Relaxed surfaces of La2Zn17 (R-3m)

Miller indices refer to the conventional cell with roughly a = 9.1 Å, c = 13.3 Å. A slab's termination, or an adsorbate's site, needn't be the most stable one. Unless it was free, the lattice is the bulk crystal's, which may come from another functional.

A (10-11) slab (8 La and 68 Zn atoms), relaxed in r2SCAN:
76
Lattice="6.8112 0 0 1.6815 13.5182 0 0 0 29.0764" pbc="T T F"
Zn 1.212 7.082 8.158
Zn 2.168 4.948 8.896
Zn 6.044 8.331 8.888
Zn 5.257 1.559 8.989
La 5.646 4.975 8.958
La 6.469 11.739 8.952
Zn 3.047 11.783 8.951
Zn 3.501 7.362 9.127
Zn 1.776 9.342 9.095
Zn 2.538 0.535 9.21
Zn 0.842 2.443 9.221
Zn 3.317 2.944 9.999
Zn 4.253 9.754 10.053
Zn 0.02 0.005 10.468
Zn 7.586 6.71 10.751
Zn 4.243 0.746 11.204
Zn 5.908 2.769 11.228
Zn 1.269 4.119 11.211
Zn 3.412 5.571 11.163
Zn 5.078 7.513 11.196
Zn 6.805 9.46 11.167
Zn 2.112 10.873 11.184
Zn 4.317 12.283 11.219
Zn 1.674 1.482 11.795
Zn 2.53 8.255 11.776
Zn 5.942 5.265 12.285
Zn 6.814 12.017 12.257
Zn 5.937 0.961 13.1
Zn 2.531 12.519 13.103
Zn 1.691 5.759 13.151
Zn 6.756 7.728 13.154
La 3.702 3.264 13.432
Zn 7.168 3.359 13.537
Zn 4.2 6.694 13.523
La 4.54 10.027 13.46
Zn 8.005 10.103 13.515
Zn 5.051 13.45 13.526
Zn 1.257 1.113 14.518
Zn 2.106 7.874 14.558
Zn 3.007 5.628 15.539
Zn 5.974 2.293 15.554
La 6.472 5.723 15.644
Zn 6.805 9.056 15.551
Zn 3.851 12.402 15.561
La 7.316 12.479 15.616
Zn 3.419 1.259 15.922
Zn 1.672 3.228 15.926
Zn 4.237 8.026 15.977
Zn 2.514 9.987 15.973
Zn 4.232 3.722 16.791
Zn 5.041 10.489 16.82
Zn 0.833 0.732 17.301
Zn 1.689 7.505 17.282
Zn 4.266 6.218 17.848
Zn 5.096 1.474 17.881
Zn 6.763 3.416 17.913
Zn 2.094 4.868 17.866
Zn 5.931 8.241 17.872
Zn 7.539 10.222 17.857
Zn 2.933 11.632 17.892
Zn 5.051 13.045 17.91
Zn 2.588 2.278 18.325
Zn 3.343 8.982 18.609
Zn 7.603 12.751 19.023
Zn 6.857 6.043 19.078
Zn 6.673 1.626 19.95
Zn 2.521 6.544 19.855
Zn 7.637 8.452 19.867
Zn 3.268 13.164 19.982
La 4.529 4.013 20.118
Zn 4.917 7.428 20.087
Zn 1.998 10.722 20.125
La 5.387 10.766 20.124
Zn 4.13 0.656 20.189
Zn 1.195 4.039 20.181
Zn 2.151 1.905 20.918

A (10-11) slab with H added as an adsorbate (1 H, 8 La and 68 Zn atoms), relaxed in r2SCAN with the first 39 atoms held:
77
Lattice="6.8112 0 0 1.6815 13.5182 0 0 0 29.0764" pbc="T T F"
Zn 1.212 7.082 6.908
Zn 2.168 4.948 7.646
Zn 6.044 8.331 7.638
Zn 5.257 1.559 7.739
La 5.646 4.975 7.708
La 6.469 11.739 7.702
Zn 3.047 11.783 7.701
Zn 1.776 9.342 7.845
Zn 3.501 7.362 7.877
Zn 2.538 0.535 7.96
Zn 0.842 2.443 7.971
Zn 3.317 2.944 8.749
Zn 4.253 9.754 8.803
Zn 0.02 0.005 9.218
Zn 7.586 6.71 9.501
Zn 3.412 5.571 9.913
Zn 5.078 7.513 9.946
Zn 6.805 9.46 9.917
Zn 2.112 10.873 9.934
Zn 4.243 0.746 9.954
Zn 5.908 2.769 9.978
Zn 1.269 4.119 9.961
Zn 4.317 12.283 9.969
Zn 1.674 1.482 10.545
Zn 2.53 8.255 10.526
Zn 5.942 5.265 11.035
Zn 6.814 12.017 11.007
Zn 5.937 0.961 11.85
Zn 1.691 5.759 11.901
Zn 6.756 7.728 11.904
Zn 2.531 12.519 11.853
La 3.702 3.264 12.182
La 4.54 10.027 12.21
Zn 7.168 3.359 12.287
Zn 4.2 6.694 12.273
Zn 8.005 10.103 12.265
Zn 5.051 13.45 12.276
Zn 1.257 1.113 13.268
Zn 2.106 7.874 13.308
Zn 5.972 2.3 14.308
Zn 3.01 5.631 14.292
Zn 6.796 9.051 14.313
Zn 3.871 12.409 14.306
La 6.471 5.721 14.39
La 7.318 12.488 14.357
Zn 3.418 1.261 14.681
Zn 1.673 3.231 14.688
Zn 4.257 8.019 14.738
Zn 2.52 9.986 14.717
Zn 4.237 3.738 15.557
Zn 5.062 10.493 15.559
Zn 1.705 7.488 15.984
Zn 0.836 0.739 16.066
Zn 5.099 1.478 16.645
Zn 2.095 4.883 16.617
Zn 7.537 10.248 16.596
Zn 2.941 11.662 16.605
Zn 6.756 3.437 16.674
Zn 4.291 6.265 16.703
Zn 5.932 8.245 16.713
Zn 5.091 13.03 16.685
Zn 2.596 2.278 17.088
Zn 3.382 9 17.24
Zn 7.614 12.75 17.77
Zn 6.83 6.078 17.856
Zn 1.055 8.457 18.476
Zn 6.693 1.622 18.711
Zn 2.493 6.43 18.673
Zn 3.312 13.151 18.719
Zn 2.065 10.751 18.836
Zn 1.182 4.03 18.929
La 4.538 3.988 18.889
La 5.407 10.677 18.924
Zn 4.157 0.648 18.972
Zn 4.813 7.493 18.997
Zn 2.178 1.906 19.675
H 5.117 8.607 20.148

A (10-11) slab with H added as an adsorbate (1 H, 8 La and 68 Zn atoms), relaxed in r2SCAN with the first 39 atoms held:
77
Lattice="6.8112 0 0 1.6815 13.5182 0 0 0 29.0764" pbc="T T F"
Zn 1.212 7.082 6.908
Zn 2.168 4.948 7.646
Zn 6.044 8.331 7.638
Zn 5.257 1.559 7.739
La 5.646 4.975 7.708
La 6.469 11.739 7.702
Zn 3.047 11.783 7.701
Zn 1.776 9.342 7.845
Zn 3.501 7.362 7.877
Zn 2.538 0.535 7.96
Zn 0.842 2.443 7.971
Zn 3.317 2.944 8.749
Zn 4.253 9.754 8.803
Zn 0.02 0.005 9.218
Zn 7.586 6.71 9.501
Zn 3.412 5.571 9.913
Zn 5.078 7.513 9.946
Zn 6.805 9.46 9.917
Zn 2.112 10.873 9.934
Zn 4.243 0.746 9.954
Zn 5.908 2.769 9.978
Zn 1.269 4.119 9.961
Zn 4.317 12.283 9.969
Zn 1.674 1.482 10.545
Zn 2.53 8.255 10.526
Zn 5.942 5.265 11.035
Zn 6.814 12.017 11.007
Zn 5.937 0.961 11.85
Zn 1.691 5.759 11.901
Zn 6.756 7.728 11.904
Zn 2.531 12.519 11.853
La 3.702 3.264 12.182
La 4.54 10.027 12.21
Zn 7.168 3.359 12.287
Zn 4.2 6.694 12.273
Zn 8.005 10.103 12.265
Zn 5.051 13.45 12.276
Zn 1.257 1.113 13.268
Zn 2.106 7.874 13.308
Zn 5.965 2.299 14.298
Zn 3.018 5.634 14.294
Zn 6.805 9.055 14.297
Zn 3.855 12.402 14.319
La 6.476 5.719 14.394
La 7.306 12.484 14.35
Zn 3.416 1.263 14.683
Zn 1.677 3.233 14.672
Zn 4.242 8.036 14.74
Zn 2.51 9.994 14.714
Zn 4.247 3.721 15.543
Zn 5.049 10.494 15.564
Zn 0.831 0.732 16.032
Zn 1.686 7.512 16.049
Zn 5.103 1.464 16.643
Zn 2.106 4.875 16.622
Zn 4.278 6.227 16.608
Zn 5.938 8.254 16.64
Zn 7.561 10.231 16.627
Zn 2.911 11.641 16.642
Zn 6.784 3.396 16.678
Zn 5.046 13.04 16.698
Zn 2.595 2.294 17.071
Zn 3.336 8.979 17.37
Zn 6.856 6.035 17.814
Zn 7.614 12.741 17.753
Zn 2.532 6.554 18.617
Zn 6.692 1.601 18.728
Zn 7.613 8.432 18.661
Zn 3.297 13.192 18.767
La 4.538 4.015 18.856
Zn 1.203 4.05 18.941
Zn 4.922 7.429 18.852
Zn 1.979 10.661 18.93
La 5.361 10.765 18.905
Zn 4.165 0.668 18.965
Zn 2.188 1.941 19.678
H 3.216 11.542 19.786

A (10-11) slab with H added as an adsorbate (1 H, 8 La and 68 Zn atoms), relaxed in r2SCAN with the first 39 atoms held:
77
Lattice="6.8112 0 0 1.6815 13.5182 0 0 0 29.0764" pbc="T T F"
Zn 1.212 7.082 6.908
Zn 2.168 4.948 7.646
Zn 6.044 8.331 7.638
Zn 5.257 1.559 7.739
La 5.646 4.975 7.708
La 6.469 11.739 7.702
Zn 3.047 11.783 7.701
Zn 1.776 9.342 7.845
Zn 3.501 7.362 7.877
Zn 2.538 0.535 7.96
Zn 0.842 2.443 7.971
Zn 3.317 2.944 8.749
Zn 4.253 9.754 8.803
Zn 0.02 0.005 9.218
Zn 7.586 6.71 9.501
Zn 3.412 5.571 9.913
Zn 5.078 7.513 9.946
Zn 6.805 9.46 9.917
Zn 2.112 10.873 9.934
Zn 4.243 0.746 9.954
Zn 5.908 2.769 9.978
Zn 1.269 4.119 9.961
Zn 4.317 12.283 9.969
Zn 1.674 1.482 10.545
Zn 2.53 8.255 10.526
Zn 5.942 5.265 11.035
Zn 6.814 12.017 11.007
Zn 5.937 0.961 11.85
Zn 1.691 5.759 11.901
Zn 6.756 7.728 11.904
Zn 2.531 12.519 11.853
La 3.702 3.264 12.182
La 4.54 10.027 12.21
Zn 7.168 3.359 12.287
Zn 4.2 6.694 12.273
Zn 8.005 10.103 12.265
Zn 5.051 13.45 12.276
Zn 1.257 1.113 13.268
Zn 2.106 7.874 13.308
Zn 5.962 2.281 14.283
Zn 3.025 5.628 14.297
Zn 6.808 9.07 14.306
Zn 3.855 12.406 14.312
La 7.314 12.476 14.349
La 6.481 5.734 14.4
Zn 3.41 1.266 14.697
Zn 1.681 3.235 14.684
Zn 4.243 8.032 14.736
Zn 2.512 9.991 14.72
Zn 4.234 3.722 15.54
Zn 5.044 10.503 15.574
Zn 0.832 0.722 16.023
Zn 1.694 7.522 16.049
Zn 5.115 1.473 16.634
Zn 6.746 3.427 16.628
Zn 4.294 6.216 16.613
Zn 5.936 8.262 16.634
Zn 7.543 10.247 16.625
Zn 2.93 11.639 16.649
Zn 2.105 4.868 16.66
Zn 5.051 13.048 16.664
Zn 2.563 2.274 17.098
Zn 3.339 9.003 17.399
Zn 7.617 12.767 17.755
Zn 6.87 6.074 17.85
Zn 2.546 6.63 18.57
Zn 6.705 1.652 18.68
Zn 7.622 8.489 18.663
Zn 3.284 13.161 18.763
Zn 4.164 0.654 18.929
Zn 1.112 4.028 18.92
La 4.487 4.008 18.875
Zn 4.935 7.456 18.86
Zn 1.994 10.747 18.915
La 5.402 10.779 18.883
Zn 2.189 1.87 19.685
H 2.396 3.535 20.163

A (10-11) slab with S added as an adsorbate (8 La, 1 S and 68 Zn atoms), relaxed in r2SCAN with the first 39 atoms held:
77
Lattice="6.8112 0 0 1.6815 13.5182 0 0 0 29.0764" pbc="T T F"
Zn 1.212 7.082 6.908
Zn 2.168 4.948 7.646
Zn 6.044 8.331 7.638
Zn 5.257 1.559 7.739
La 5.646 4.975 7.708
La 6.469 11.739 7.702
Zn 3.047 11.783 7.701
Zn 1.776 9.342 7.845
Zn 3.501 7.362 7.877
Zn 2.538 0.535 7.96
Zn 0.842 2.443 7.971
Zn 3.317 2.944 8.749
Zn 4.253 9.754 8.803
Zn 0.02 0.005 9.218
Zn 7.586 6.71 9.501
Zn 3.412 5.571 9.913
Zn 5.078 7.513 9.946
Zn 6.805 9.46 9.917
Zn 2.112 10.873 9.934
Zn 4.243 0.746 9.954
Zn 5.908 2.769 9.978
Zn 1.269 4.119 9.961
Zn 4.317 12.283 9.969
Zn 1.674 1.482 10.545
Zn 2.53 8.255 10.526
Zn 5.942 5.265 11.035
Zn 6.814 12.017 11.007
Zn 5.937 0.961 11.85
Zn 1.691 5.759 11.901
Zn 6.756 7.728 11.904
Zn 2.531 12.519 11.853
La 3.702 3.264 12.182
La 4.54 10.027 12.21
Zn 7.168 3.359 12.287
Zn 4.2 6.694 12.273
Zn 8.005 10.103 12.265
Zn 5.051 13.45 12.276
Zn 1.257 1.113 13.268
Zn 2.106 7.874 13.308
Zn 5.97 2.309 14.296
Zn 3.028 5.631 14.274
Zn 6.812 9.077 14.338
Zn 3.858 12.391 14.309
La 6.468 5.736 14.391
La 7.311 12.483 14.351
Zn 3.402 1.258 14.67
Zn 1.658 3.234 14.675
Zn 2.51 10.002 14.729
Zn 4.238 8.055 14.76
Zn 4.222 3.725 15.526
Zn 5.035 10.502 15.588
Zn 0.833 0.716 16.07
Zn 1.668 7.524 16.065
Zn 5.09 1.485 16.612
Zn 2.069 4.876 16.599
Zn 4.247 6.214 16.567
Zn 6.739 3.443 16.676
Zn 5.912 8.282 16.699
Zn 7.583 10.202 16.668
Zn 2.922 11.611 16.71
Zn 5.051 13.034 16.656
Zn 2.569 2.289 17.075
Zn 3.291 9.016 17.441
Zn 7.581 12.782 17.68
Zn 6.788 6.028 17.784
Zn 2.478 6.479 18.593
Zn 6.66 1.639 18.709
Zn 7.6 8.34 18.697
Zn 3.31 13.242 18.709
Zn 4.802 7.391 18.812
Zn 4.13 0.702 18.923
La 4.507 4.018 18.878
Zn 1.172 4.079 18.948
La 5.464 10.781 18.971
Zn 2.099 10.928 19.029
Zn 2.147 1.963 19.68
S 7.599 9.798 20.504

A (10-11) slab with S added as an adsorbate (8 La, 1 S and 68 Zn atoms), relaxed in r2SCAN with the first 39 atoms held:
77
Lattice="6.8112 0 0 1.6815 13.5182 0 0 0 29.0764" pbc="T T F"
Zn 1.212 7.082 6.908
Zn 2.168 4.948 7.646
Zn 6.044 8.331 7.638
Zn 5.257 1.559 7.739
La 5.646 4.975 7.708
La 6.469 11.739 7.702
Zn 3.047 11.783 7.701
Zn 1.776 9.342 7.845
Zn 3.501 7.362 7.877
Zn 2.538 0.535 7.96
Zn 0.842 2.443 7.971
Zn 3.317 2.944 8.749
Zn 4.253 9.754 8.803
Zn 0.02 0.005 9.218
Zn 7.586 6.71 9.501
Zn 3.412 5.571 9.913
Zn 5.078 7.513 9.946
Zn 6.805 9.46 9.917
Zn 2.112 10.873 9.934
Zn 4.243 0.746 9.954
Zn 5.908 2.769 9.978
Zn 1.269 4.119 9.961
Zn 4.317 12.283 9.969
Zn 1.674 1.482 10.545
Zn 2.53 8.255 10.526
Zn 5.942 5.265 11.035
Zn 6.814 12.017 11.007
Zn 5.937 0.961 11.85
Zn 1.691 5.759 11.901
Zn 6.756 7.728 11.904
Zn 2.531 12.519 11.853
La 3.702 3.264 12.182
La 4.54 10.027 12.21
Zn 7.168 3.359 12.287
Zn 4.2 6.694 12.273
Zn 8.005 10.103 12.265
Zn 5.051 13.45 12.276
Zn 1.257 1.113 13.268
Zn 2.106 7.874 13.308
Zn 5.977 2.297 14.299
Zn 3.022 5.623 14.315
Zn 6.809 9.075 14.286
Zn 3.853 12.399 14.299
La 7.312 12.479 14.348
La 6.484 5.731 14.388
Zn 3.406 1.272 14.698
Zn 1.679 3.234 14.716
Zn 4.233 8.026 14.743
Zn 2.517 10.002 14.705
Zn 4.23 3.719 15.568
Zn 5.046 10.494 15.565
Zn 0.852 0.729 16.022
Zn 1.697 7.542 16.002
Zn 5.107 1.472 16.608
Zn 4.333 6.189 16.626
Zn 5.968 8.253 16.589
Zn 7.554 10.24 16.617
Zn 5.049 13.035 16.621
Zn 6.748 3.46 16.694
Zn 2.114 4.863 16.695
Zn 2.931 11.646 16.65
Zn 2.539 2.263 17.196
Zn 3.338 9.038 17.35
Zn 7.614 12.762 17.734
Zn 6.884 6.078 17.827
Zn 2.557 6.728 18.474
Zn 6.726 1.627 18.621
Zn 7.595 8.495 18.68
Zn 3.289 13.161 18.745
Zn 4.965 7.511 18.81
Zn 4.125 0.623 18.86
Zn 1.985 10.748 18.908
La 5.401 10.789 18.873
Zn 1.056 4.041 18.99
La 4.449 4.016 18.996
Zn 2.151 1.744 19.883
S 2.374 3.771 20.883
